Relaxed crystal structures

PmBO3 (Pnma), relaxed in r2SCAN:
{"group": "Pnma", "cell": {"a": 5.696, "b": 5.023, "c": 8.013}, "sites": [["Pm", "4c", 0.7585, 0.25, 0.4151], ["B", "4c", 0.9176, 0.25, 0.7635], ["O", "4c", 0.9012, 0.25, 0.9331], ["O", "8d", 0.9132, 0.485, 0.6767]]}

PmAlO3 (Pnma), relaxed in r2SCAN:
{"group": "Pnma", "cell": {"a": 5.287, "b": 7.482, "c": 5.308}, "sites": [["Pm", "4c", 0.0206, 0.25, 0.9944], ["Al", "4b", 0, 0, 0.5], ["O", "4c", 0.4928, 0.25, 0.0634], ["O", "8d", 0.2706, 0.0338, 0.73]]}

PmAlO3 (R-3c), relaxed in r2SCAN:
{"group": "R-3c", "cell": {"a": 5.314, "c": 12.837}, "sites": [["Pm", "6a", 0, 0, 0.25], ["Al", "6b", 0, 0, 0], ["O", "18e", 0.5551, 0, 0.25]]}

PmScO3 (Pnma), relaxed in r2SCAN:
{"group": "Pnma", "cell": {"a": 5.782, "b": 7.986, "c": 5.54}, "sites": [["Pm", "4c", 0.0583, 0.25, 0.9835], ["Sc", "4b", 0, 0, 0.5], ["O", "4c", 0.4568, 0.25, 0.1131], ["O", "8d", 0.3017, 0.0595, 0.6967]]}

PmCrO3 (Pnma), relaxed in r2SCAN:
{"group": "Pnma", "cell": {"a": 5.52, "b": 7.667, "c": 5.378}, "sites": [["Pm", "4c", 0.0523, 0.25, 0.9879], ["Cr", "4b", 0, 0, 0.5], ["O", "4c", 0.4787, 0.25, 0.0852], ["O", "8d", 0.2926, 0.0451, 0.7057]]}

Pm2O3 (P-3m1), relaxed in r2SCAN:
{"group": "P-3m1", "cell": {"a": 3.806, "c": 5.978}, "sites": [["Pm", "2d", "1/3", "2/3", 0.2481], ["O", "2d", "1/3", "2/3", 0.6456], ["O", "1a", 0, 0, 0]]}

PmAlO3 (Pnma), relaxed in BEEF-vdW:
{"group": "Pnma", "cell": {"a": 5.356, "b": 7.576, "c": 5.357}, "sites": [["Pm", "4c", 0.0258, 0.25, 0.9933], ["Al", "4b", 0, 0, 0.5], ["O", "4c", 0.4906, 0.25, 0.0669], ["O", "8d", 0.2753, 0.0357, 0.7255]]}

PmAlO3 (I4/mcm), relaxed in r2SCAN:
{"group": "I4/mcm", "cell": {"a": 5.265, "c": 7.527}, "sites": [["Pm", "4b", 0, 0.5, 0.25], ["Al", "4c", 0, 0, 0], ["O", "4a", 0, 0, 0.25], ["O", "8h", 0.2944, 0.7944, 0]]}

PmAlO3 (P63/mmc), relaxed in r2SCAN:
{"group": "P6_3/mmc", "cell": {"a": 3.597, "c": 11.303}, "sites": [["Pm", "2a", 0, 0, 0], ["Al", "2c", "1/3", "2/3", 0.25], ["O", "2b", 0, 0, 0.25], ["O", "4f", "1/3", "2/3", 0.0932]]}
